Relaxed surfaces of Nb3S4 (P63/m)

Miller indices refer to the conventional cell with roughly a = 9.7 Å, c = 3.4 Å. A slab's termination, or an adsorbate's site, needn't be the most stable one. Unless it was free, the lattice is the bulk crystal's, which may come from another functional.

A (0001) slab (18 Nb and 24 S atoms), relaxed in RPBE:
42
Lattice="9.7309 0 0 -4.8655 8.4272 0 0 0 23.294" pbc="T T F"
S -1.28 3.197 7.181
S 2.736 5.72 7.181
S -1.456 7.937 7.181
S 4.865 2.809 7.319
Nb 0.975 4.132 7.707
Nb -1.774 5.517 7.707
Nb 0.8 7.205 7.707
Nb 4.257 1.026 8.998
Nb 6.713 3.174 8.998
Nb 3.626 4.227 8.998
S 6.68 0.501 9.064
S 1.959 2.392 9.064
S 5.957 5.535 9.064
S 0 5.618 9.211
S -1.196 2.952 10.739
S 2.907 5.916 10.739
S -1.711 7.987 10.739
S 4.865 2.809 10.786
Nb 1.231 4.054 10.76
Nb -1.97 5.335 10.76
Nb 0.74 7.466 10.76
Nb 4.126 0.961 12.534
Nb 6.836 3.093 12.534
Nb 3.635 4.374 12.534
S 0 5.618 12.508
S 6.577 0.44 12.555
S 1.959 2.512 12.555
S 6.061 5.475 12.555
S 4.865 2.809 14.083
S -1.092 2.893 14.23
S 2.906 6.036 14.23
S -1.815 7.926 14.23
Nb 1.24 4.2 14.296
Nb -1.848 5.253 14.296
Nb 0.608 7.401 14.296
Nb 4.066 1.222 15.587
Nb 6.64 2.91 15.587
Nb 3.891 4.295 15.587
S 0 5.618 15.975
S 6.322 0.49 16.113
S 2.129 2.707 16.113
S 6.146 5.23 16.113

A (0001) slab with H added as an adsorbate (1 H, 18 Nb and 24 S atoms), relaxed in RPBE with the first 28 atoms held:
43
Lattice="9.7309 0 0 -4.8655 8.4272 0 0 0 23.294" pbc="T T F"
S -1.28 3.197 5.931
S 2.736 5.72 5.931
S -1.456 7.937 5.931
S 4.865 2.809 6.069
Nb 0.975 4.132 6.457
Nb -1.774 5.517 6.457
Nb 0.8 7.205 6.457
Nb 4.257 1.026 7.748
Nb 6.713 3.174 7.748
Nb 3.626 4.227 7.748
S 6.68 0.501 7.814
S 1.959 2.392 7.814
S 5.957 5.535 7.814
S 0 5.618 7.961
S 4.865 2.809 9.536
S -1.196 2.952 9.489
Nb 1.231 4.054 9.51
Nb -1.97 5.335 9.51
S 2.907 5.916 9.489
Nb 0.74 7.466 9.51
S -1.711 7.987 9.489
S 6.577 0.44 11.305
Nb 4.126 0.961 11.284
S 1.959 2.512 11.305
Nb 6.836 3.093 11.284
Nb 3.635 4.374 11.284
S 6.061 5.475 11.305
S 0 5.618 11.258
S 4.866 2.809 12.844
S -1.123 2.891 13.005
S 2.923 6.01 13.005
S -1.801 7.954 13.005
Nb 1.261 4.17 13.057
Nb -1.885 5.251 13.057
Nb 0.624 7.434 13.057
Nb 4.173 1.201 14.411
Nb 6.604 3.014 14.411
Nb 3.818 4.213 14.41
S 0 5.618 14.71
S 6.439 0.475 14.788
S 2.057 2.613 14.789
S 6.1 5.339 14.787
H 4.866 2.809 15.544
